Relaxed surfaces of CaGa2Ag3 (P6/mmm)

Miller indices refer to the conventional cell with roughly a = 5.6 Å, c = 4.3 Å. A slab's termination, or an adsorbate's site, needn't be the most stable one. Unless it was free, the lattice is the bulk crystal's, which may come from another functional.

A (11-21) slab (30 Ag, 10 Ca and 20 Ga atoms), relaxed in r2SCAN:
60
Lattice="7.1006 0 0 -0.6597 14.1858 0 0 0 26.8299" pbc="T T F"
Ag -0.235 13.814 8.092
Ag 1.205 2.274 8.587
Ga 0.094 4.719 8.586
Ga 2.138 6.787 8.567
Ca 4.337 9.004 8.604
Ag 4.313 12.937 8.626
Ca 5.183 2.212 8.674
Ag 4.8 5.787 8.729
Ag 0.82 9.066 8.717
Ga 6.402 11.305 8.65
Ga 2.82 0.202 8.782
Ag 1.833 11.764 9.635
Ag 2.438 4.494 9.896
Ga 4.377 11.326 10.821
Ga 2.726 2.053 10.901
Ga 4.862 4.389 11.047
Ca 0.011 6.798 11.005
Ag 3.515 6.815 11.027
Ga 2.28 9.242 11.001
Ag 0.231 3.218 11.086
Ag -0.146 10.352 11.083
Ca -0.336 13.815 11.119
Ag 3.249 13.723 11.165
Ag 5.054 1.956 12.248
Ag 4.662 9.096 12.276
Ag 2.74 0.826 13.382
Ca 2.587 4.309 13.415
Ag 6.137 4.309 13.415
Ga 4.845 6.656 13.365
Ag 2.433 7.792 13.447
Ga 0.022 9.04 13.354
Ca 2.257 11.402 13.415
Ag 5.807 11.402 13.415
Ga 0.328 1.962 13.465
Ga 4.491 13.764 13.476
Ag 0.12 6.661 14.581
Ag -0.148 13.707 14.554
Ag 4.943 5.399 15.744
Ca 4.85 8.989 15.711
Ag 1.265 9.08 15.665
Ag 4.66 12.451 15.747
Ag 1.659 1.803 15.803
Ca 5.163 1.819 15.825
Ga 0.311 4.228 15.783
Ga 2.234 13.562 15.829
Ga 2.447 6.565 15.928
Ga 0.137 11.477 16.009
Ag 2.735 4.124 16.934
Ag 2.681 11.039 17.195
Ga 2.354 8.416 18.047
Ag 0.374 2.831 18.101
Ag 3.694 13.737 18.113
Ga 5.079 3.898 18.244
Ag 3.969 6.344 18.243
Ca -0.009 6.405 18.156
Ag 0.201 9.866 18.204
Ga 5.212 11.498 18.18
Ca 0.177 13.799 18.226
Ga 3.036 1.831 18.263
Ag 4.749 8.99 18.738

A (11-21) slab (15 Ag, 5 Ca and 10 Ga atoms), relaxed in r2SCAN with the first 12 atoms held:
30
Lattice="7.1006 0 0 0.3299 7.0929 0 0 0 25.6489" pbc="T T F"
Ag 0.165 0.157 11.053
Ga 2.587 0.21 12.234
Ag 5.009 1.392 12.234
Ga 0.33 2.574 12.234
Ag 1.623 4.939 12.234
Ca 5.174 4.939 12.234
Ag 2.752 2.627 13.415
Ca 0.33 0.315 14.596
Ag 3.88 0.315 14.596
Ga 5.174 2.679 14.596
Ag 0.495 3.861 14.596
Ga 2.917 5.043 14.596
Ca 0.018 0.018 7.538
Ag 3.419 0.107 7.513
Ga 4.835 2.318 7.451
Ag 0.266 3.41 7.513
Ga 2.54 4.722 7.451
Ag 4.937 4.712 8.656
Ga 4.853 0.066 9.829
Ca 2.566 2.449 9.784
Ga 0.292 4.845 9.829
Ag 6.143 2.46 9.877
Ag 2.742 6.022 9.877
Ag 5.416 5.17 15.812
Ca 2.853 2.724 16.896
Ga 5.065 0.531 17.01
Ag 6.482 2.793 16.986
Ga 0.766 5.035 17.01
Ag 3.091 6.346 16.986
Ag 0.436 0.416 17.745

A (10-10) slab (9 Ag, 3 Ca and 6 Ga atoms), relaxed in r2SCAN with the first 6 atoms held:
18
Lattice="4.2857 0 0 0 5.6613 0 0 0 28.0943" pbc="T T F"
Ga 0 0 12.413
Ag 2.143 1.415 13.23
Ag 2.143 4.246 13.23
Ga 0 2.831 14.047
Ca 0 0 15.681
Ag 2.143 2.831 15.681
Ga 0 2.831 7.609
Ag 2.143 1.463 8.352
Ag 2.143 4.199 8.352
Ga 0 0 9.029
Ag 2.143 0 10.762
Ca 0 2.831 10.815
Ga 0 2.831 17.249
Ag 2.143 1.415 18.11
Ag 2.143 4.247 18.11
Ga 0 0 19.03
Ca 0 2.831 20.411
Ag 2.143 0 20.569

A (20-21) slab (30 Ag, 10 Ca and 20 Ga atoms), relaxed in r2SCAN:
60
Lattice="10.2723 0 0 -3.1201 10.8843 0 0 0 25.6596" pbc="T T F"
Ca 7.012 10.814 7.864
Ga 1.939 9.5 8.23
Ag 0.98 2.954 8.493
Ag -0.593 8.884 8.532
Ga 3.401 3.939 8.554
Ag 4.523 8.643 8.635
Ag 6.836 0.546 8.67
Ag 5.943 3.107 8.669
Ag 5.072 5.983 8.658
Ga 8.629 2.537 8.76
Ga 7.112 7.806 8.776
Ca 1.913 6.589 9.388
Ca 3.52 0.983 9.647
Ga 7.268 5.102 9.949
Ga 5.474 10.461 10.461
Ag -0.619 4.225 10.627
Ag -1.373 7.004 10.669
Ag -2.229 9.65 10.692
Ag 2.934 9.626 10.723
Ag 0.245 1.576 10.812
Ga 1.988 3.699 10.935
Ag 4.809 4.334 10.895
Ga 0.404 8.9 11.148
Ca 7.145 2.207 11.665
Ca 5.561 7.429 11.755
Ga 0.491 6.044 12.257
Ga 1.994 0.427 12.538
Ag 3.669 2.535 12.69
Ag 3.024 5.284 12.83
Ag 8.16 5.284 12.83
Ag 1.464 10.726 12.83
Ag 6.6 10.726 12.83
Ag 2.379 8.032 12.969
Ga 4.055 10.141 13.122
Ga 5.557 4.524 13.403
Ca 0.488 3.139 13.905
Ca -1.097 8.361 13.995
Ga 5.645 1.668 14.511
Ga 4.06 6.869 14.725
Ag 1.239 6.234 14.765
Ag 5.803 8.992 14.848
Ag 3.114 0.942 14.936
Ag 8.278 0.918 14.968
Ag 7.421 3.564 14.99
Ag 6.668 6.343 15.033
Ga 0.574 0.107 15.198
Ga -1.219 5.466 15.711
Ca 2.528 9.585 16.012
Ca 4.135 3.978 16.272
Ga 9.208 2.762 16.884
Ga 7.692 8.031 16.9
Ag 1.525 1.925 17.025
Ag 0.976 4.584 17.001
Ag 0.106 7.46 16.99
Ag -0.787 10.022 16.99
Ag 6.641 1.684 17.128
Ga 2.647 6.629 17.105
Ag 5.068 7.614 17.167
Ga 4.11 1.067 17.429
Ca 6.189 10.638 17.796

A (11-20) slab (30 Ag, 10 Ca and 20 Ga atoms), relaxed in r2SCAN:
60
Lattice="8.5715 0 0 0 9.8057 0 0 0 29.1733" pbc="T T F"
Ag 6.429 2.224 7.774
Ag 2.143 7.582 7.774
Ca 0 0 8.908
Ca 4.286 0 8.908
Ga 0.008 3.248 8.856
Ga 4.277 3.248 8.856
Ga 4.294 6.558 8.856
Ga 8.563 6.558 8.856
Ag 2.143 4.834 9.083
Ag 6.429 4.972 9.083
Ag 2.143 2.272 10.113
Ag 6.429 7.533 10.113
Ag 6.429 2.605 10.514
Ag 2.143 7.201 10.514
Ag 6.429 0.02 11.713
Ga 0.04 1.644 11.729
Ga 4.246 1.644 11.729
Ca 0 4.903 11.713
Ca 4.286 4.903 11.713
Ga 4.326 8.162 11.729
Ga 8.531 8.162 11.729
Ag 2.143 9.786 11.713
Ag 2.143 2.481 13.131
Ag 6.429 7.324 13.131
Ag 6.429 2.368 13.235
Ag 2.143 7.438 13.235
Ca 0 0 14.587
Ca 4.286 0 14.587
Ga 0.027 3.281 14.587
Ga 4.259 3.281 14.587
Ag 2.143 4.938 14.587
Ag 6.429 4.868 14.587
Ga 4.313 6.525 14.587
Ga 8.545 6.525 14.587
Ag 6.429 2.368 15.938
Ag 2.143 7.438 15.938
Ag 2.143 2.481 16.043
Ag 6.429 7.324 16.043
Ga 0.04 1.644 17.444
Ga 4.246 1.644 17.444
Ga 4.326 8.162 17.444
Ga 8.531 8.162 17.444
Ag 6.429 0.02 17.461
Ca 0 4.903 17.46
Ca 4.286 4.903 17.46
Ag 2.143 9.786 17.461
Ag 6.429 2.605 18.659
Ag 2.143 7.201 18.659
Ag 2.143 2.272 19.06
Ag 6.429 7.533 19.06
Ag 2.143 4.834 20.091
Ag 6.429 4.972 20.091
Ca 0 0 20.265
Ca 4.286 0 20.265
Ga 0.008 3.248 20.318
Ga 4.277 3.248 20.318
Ga 4.294 6.558 20.318
Ga 8.563 6.558 20.318
Ag 6.429 2.224 21.4
Ag 2.143 7.582 21.4

A (21-32) slab (48 Ag, 16 Ca and 32 Ga atoms), relaxed in r2SCAN with the first 32 atoms held:
96
Lattice="7.1006 0 0 -3.2465 23.9046 0 0 0 26.2335" pbc="T T F"
Ga 1.927 6.589 11.248
Ga 3.854 18.541 11.248
Ag 0.634 8.907 11.715
Ca 4.184 8.907 11.715
Ca -0.99 20.859 11.715
Ag 2.561 20.859 11.715
Ga -0.66 11.225 12.182
Ga 1.267 23.177 12.182
Ag 2.092 0.431 12.416
Ag -0.495 6.407 12.416
Ag 4.019 12.383 12.416
Ag 1.432 18.36 12.416
Ga 6.771 1.59 12.65
Ga 1.597 13.542 12.65
Ca 1.927 3.908 13.117
Ag 5.477 3.908 13.117
Ag 0.304 15.86 13.117
Ca 3.854 15.86 13.117
Ga 4.184 6.225 13.584
Ga -0.99 18.178 13.584
Ag 4.349 1.408 13.818
Ag 1.762 7.384 13.818
Ag -0.825 13.36 13.818
Ag 3.689 19.336 13.818
Ga -0.66 8.543 14.051
Ga 1.267 20.495 14.051
Ca 1.597 10.861 14.518
Ag 5.147 10.861 14.518
Ag -0.026 22.813 14.518
Ca 3.524 22.813 14.518
Ga 1.927 1.226 14.986
Ga 3.854 13.178 14.986
Ag 3.636 0.362 7.779
Ca 0.127 0.092 7.873
Ga 2.281 2.56 7.858
Ga 4.339 14.321 8.146
Ga 4.344 4.476 8.242
Ag 1.693 15.443 8.245
Ag -0.365 3.375 8.266
Ga -0.764 16.372 8.328
Ag -0.843 21.372 8.544
Ag 4.15 9.463 8.665
Ag 3.284 6.877 8.821
Ag -1.819 18.811 8.803
Ca -0.592 6.85 8.912
Ca 1.427 18.804 8.929
Ga 1.704 8.982 9.291
Ga 3.782 20.961 9.266
Ag 1.601 22.346 9.397
Ag -0.541 10.362 9.59
Ga 4.34 11.868 9.597
Ag 2.041 4.476 9.651
Ag 3.969 16.456 9.668
Ga -0.798 23.526 9.998
Ag 1.019 1.939 10.306
Ca 4.552 2.003 10.319
Ca -0.455 13.829 10.265
Ag 2.892 13.943 10.393
Ga -0.313 4.259 10.826
Ag 1.917 11.287 10.848
Ga 1.606 16.236 10.826
Ag 4.347 5.405 10.999
Ag -0.821 17.347 10.993
Ag 3.737 23.298 11.003
Ag 6.602 2.42 15.241
Ag 1.434 14.363 15.235
Ag -1.202 20.374 15.23
Ga 4.175 3.532 15.408
Ag 3.865 8.481 15.386
Ga -1.006 15.509 15.407
Ag 2.889 5.825 15.84
Ag -2.338 17.828 15.927
Ca 1.229 17.764 15.915
Ca 6.237 5.939 15.969
Ga 3.332 20.146 16.236
Ag 1.812 3.311 16.565
Ga 1.441 7.9 16.636
Ag -0.778 9.405 16.643
Ag 3.74 15.291 16.583
Ag 0.933 21.326 16.836
Ga 4.077 10.785 16.942
Ga -1.247 22.712 16.968
Ca 4.354 0.963 17.304
Ca -0.728 12.918 17.321
Ag 0.5 0.957 17.43
Ag 2.498 12.89 17.412
Ag 1.631 10.305 17.569
Ag 3.377 22.3 17.69
Ga 6.545 3.396 17.906
Ag 4.088 4.324 17.988
Ga 1.437 15.292 17.992
Ag -0.954 16.392 17.968
Ga 1.442 5.447 18.087
Ga 3.5 17.207 18.376
Ca -1.446 19.675 18.361
Ag 2.145 19.405 18.454

A (21-31) slab (18 Ag, 6 Ca and 12 Ga atoms), relaxed in r2SCAN with the first 16 atoms held:
36
Lattice="7.1006 0 0 2.9166 9.8496 0 0 0 24.6585" pbc="T T F"
Ag 7.266 1.002 10.345
Ca 5.174 5.927 10.345
Ag 8.724 5.927 10.345
Ga 7.43 3.632 10.912
Ag 5.009 2.484 11.195
Ga 2.587 1.337 11.479
Ag 2.752 3.966 12.046
Ag 4.21 8.891 12.046
Ca 7.76 8.891 12.046
Ga 2.917 6.596 12.613
Ag 7.595 5.448 12.896
Ga 5.174 4.3 13.18
Ag 3.88 2.005 13.747
Ca 7.43 2.005 13.747
Ag 5.338 6.93 13.747
Ga 5.503 9.559 14.314
Ga 5.264 7.091 7.546
Ag 2.872 6.157 7.89
Ga 7.392 5.209 8.055
Ag 5.977 3.091 8.617
Ca 2.582 2.993 8.71
Ag 7.515 7.866 8.726
Ga 4.83 0.689 9.122
Ag 5.331 9.337 9.42
Ga 2.894 8.27 9.67
Ag 3.041 8.465 14.498
Ga 7.737 7.335 14.909
Ag 5.119 0.193 15.512
Ca 2.724 4.951 15.481
Ag 6.411 5.093 15.585
Ga 5.023 2.891 16.02
Ag 2.761 1.586 16.327
Ga 0.483 0.265 16.66
Ag 7.497 2.869 16.747
Ca 5.52 7.902 16.944
Ag 9.249 7.821 17.034
